Relaxed point defects in BeZn23S23 (P1)

Each is one defect in a periodic cell, named by the atoms that it adds and removes. Nearby atoms may have rearranged, and its site needn't be the most stable one. Unless it was free, the lattice is the bulk crystal's, which may come from another functional.

One Zn vacancy (Be3S69Zn68), relaxed in LDA:
140
Lattice="11.1573 0.0239 0.0182 22.3382 11.2192 0.1036 -0.2084 0.1255 20.9539" pbc="T T T"
Zn 26.948 11.063 0.222
Zn 30.478 11.103 0.28
S 24.147 7.48 1.137
S 16.737 7.573 1.212
S 20.432 7.59 1.224
S 9.286 3.701 1.284
S 12.988 3.686 1.26
S 16.726 3.717 1.304
Zn 20.193 9.8 2.087
Zn 27.799 9.814 2.106
Zn 12.962 5.643 2.46
Zn 16.692 5.724 2.484
Zn 20.394 5.728 2.473
Be 9.21 2.23 2.62
Be 5.509 2.256 2.656
Zn 24.036 9.032 2.716
Be 12.943 2.418 2.767
S 7.356 1.961 3.594
S 11.077 1.975 3.597
S 14.795 1.982 3.62
S 22.071 9.544 3.617
S 29.571 9.54 3.638
S 25.982 9.511 3.682
S 14.816 5.71 3.787
S 18.54 5.719 3.802
S 22.256 5.733 3.795
Zn 3.594 0.075 4.991
Zn 7.316 0.065 4.957
Zn 11.049 0.097 4.985
Zn 18.46 7.684 4.977
Zn 22.151 7.678 5.012
Zn 11.053 3.841 5.059
Zn 14.792 3.849 5.081
Zn 18.502 3.842 5.063
Zn 25.954 7.656 5.059
S 1.733 0.109 6.297
S 5.46 0.119 6.3
S 9.173 0.126 6.292
S 20.312 7.626 6.349
S 24.042 7.637 6.334
S 9.196 3.807 6.361
S 12.915 3.817 6.363
S 16.646 3.82 6.38
S 16.637 7.602 6.372
Zn 12.891 5.738 7.648
Zn 5.458 1.935 7.693
Zn 9.174 1.942 7.69
Zn 12.892 1.962 7.703
Zn 16.623 5.725 7.682
Zn 20.331 5.747 7.667
Zn 24.061 9.447 7.733
Zn 20.343 9.454 7.722
Zn 27.785 9.468 7.743
S 7.316 1.954 9.007
S 11.029 1.963 9.009
S 14.749 1.971 9.015
S 14.746 5.711 8.985
S 18.48 5.715 9.007
S 22.19 5.729 8.997
S 22.198 9.443 9.052
S 25.917 9.451 9.057
S 29.642 9.462 9.07
Zn 3.576 0.074 10.318
Zn 7.301 0.083 10.331
Zn 11.018 0.09 10.332
Zn 11.024 3.845 10.327
Zn 14.739 3.851 10.333
Zn 18.467 3.854 10.349
Zn 18.474 7.561 10.377
Zn 22.19 7.567 10.378
Zn 25.907 7.574 10.382
S 9.167 3.83 11.653
S 12.88 3.839 11.654
S 16.596 3.847 11.657
S 16.606 7.545 11.693
S 20.331 7.552 11.707
S 24.047 7.56 11.708
S 24.054 11.29 11.736
S 27.771 11.298 11.739
S 31.497 11.306 11.752
Zn 5.427 1.95 12.962
Zn 9.158 1.958 12.977
Zn 12.868 1.966 12.979
Zn 12.88 5.673 13.036
Zn 16.591 5.681 13.038
Zn 20.324 5.688 13.054
Zn 20.329 9.409 13.057
Zn 24.04 9.417 13.06
Zn 27.758 9.426 13.062
S 3.568 1.941 14.28
S 7.286 1.947 14.278
S 11.012 1.957 14.298
S 11.024 5.655 14.368
S 14.734 5.661 14.373
S 18.45 5.672 14.364
S 18.459 9.409 14.364
S 22.183 9.416 14.381
S 25.898 9.423 14.382
Zn 7.288 3.767 15.667
Zn 11.021 3.774 15.699
Zn 14.718 3.778 15.7
Zn 14.713 7.537 15.7
Zn 18.446 7.544 15.693
Zn 22.173 7.552 15.717
Zn 22.182 11.288 15.719
Zn 25.889 11.295 15.714
Zn 29.63 11.303 15.715
S 9.139 3.746 16.998
S 12.873 3.728 17.047
S 16.587 3.747 17.028
S 16.581 7.539 17.015
S 20.297 7.557 17.016
S 24.041 11.296 17.032
S 27.758 11.303 17.016
S 31.473 11.317 17.034
S 24.023 7.58 17.054
Zn 12.812 5.646 18.281
Zn 16.549 5.647 18.291
Zn 20.27 5.663 18.285
Zn 27.735 9.446 18.347
Zn 12.804 1.849 18.437
Zn 5.447 1.854 18.361
Zn 9.23 1.89 18.373
Zn 20.364 9.429 18.362
Zn 23.937 9.466 18.412
S 14.679 5.635 19.617
S 10.953 5.653 19.614
S 18.402 5.656 19.623
S 3.605 1.761 19.748
S 7.323 1.799 19.726
S 25.878 9.534 19.672
S 29.605 9.535 19.653
S 22.133 9.608 19.731
S 10.992 1.756 19.775
Zn 10.916 3.716 20.807
Zn 14.723 7.577 20.816
Zn 18.392 7.595 20.838
Zn 22.025 7.654 20.776
Zn 7.238 3.745 20.875
Zn 14.684 3.747 20.889
